Relaxed point defects in CdMgO2 (I-42d)

Each is one defect in a periodic cell, named by the atoms that it adds and removes. Nearby atoms may have rearranged, and its site needn't be the most stable one. Unless it was free, the lattice is the bulk crystal's, which may come from another functional.

One O vacancy (Cd20Mg20O39), relaxed in r2SCAN:
79
Lattice="-4.8562 0 9.3886 -9.7125 4.8562 0 -26.7093 2.4281 -4.6943" pbc="T T T"
Cd -26.559 2.617 -4.497
O -32.999 6.097 -3.515
Cd -26.555 4.661 -2.546
Mg -19.406 2.402 -2.35
Cd -31.561 4.846 -2.354
Cd -21.838 4.853 -2.35
Mg -24.25 2.323 -2.234
O -10.937 1.419 -1.18
O -27.894 3.448 -1.193
O -23.084 3.45 -1.182
O -18.213 3.441 -1.178
O -13.386 3.42 -1.176
O -25.547 6.19 -1.247
O -30.364 6.273 -1.182
O -35.223 6.227 -1.127
Mg -26.722 2.432 0.018
Mg -21.856 2.43 -0.001
Mg -17.003 2.384 -0.04
Mg -12.138 2.445 0
Mg -7.315 2.452 0.006
Cd -29.109 4.851 -0.048
Cd -24.306 4.872 0.001
Cd -19.423 4.864 -0.019
Cd -14.59 4.854 -0.01
O -16 3.614 1.146
O -30.543 3.657 1.144
O -11.104 3.675 1.135
O -13.163 1.219 1.167
O -8.306 1.216 1.172
O -3.457 1.205 1.161
O -25.691 3.636 1.189
O -20.854 3.662 1.156
O -32.592 6.068 1.16
O -27.726 6.061 1.175
Cd -29.176 2.431 2.35
Cd -14.577 2.432 2.346
Cd -9.739 2.437 2.32
Cd -19.42 2.461 2.301
Mg -17.003 4.843 2.328
Mg -31.569 4.85 2.327
Mg -21.861 4.865 2.349
Mg -12.124 4.862 2.332
Cd -24.272 2.427 2.359
Mg -26.706 4.855 2.35
O -10.929 1.021 3.524
O -6.076 1.006 3.502
O -32.748 3.827 3.527
O -27.932 3.837 3.534
O -18.215 3.842 3.522
O -13.348 3.845 3.507
O -23.067 3.852 3.535
O -35.198 5.864 3.533
O -30.363 5.907 3.479
O -25.504 5.874 3.535
Mg -29.101 4.96 4.589
Cd -26.691 2.425 4.697
Cd -21.879 2.416 4.719
Cd -16.992 2.447 4.707
Cd -12.142 2.438 4.698
Cd -7.291 2.371 4.734
Mg -33.972 4.839 4.699
Mg -24.275 4.875 4.712
Mg -19.432 4.854 4.701
Mg -14.565 4.859 4.681
O -13.562 1.247 5.896
O -8.711 1.188 5.906
O -25.281 3.636 5.873
O -20.453 3.639 5.869
O -15.585 3.658 5.868
O -10.741 3.652 5.894
O -32.953 6.026 5.896
O -28.14 6.049 5.865
Mg -19.455 2.408 7.038
Cd -21.858 4.865 7.043
Mg -9.719 2.43 7.057
Mg -14.574 2.476 7.078
Cd -16.982 4.847 7.099
O -10.952 1.435 8.229
O -13.405 3.521 8.287
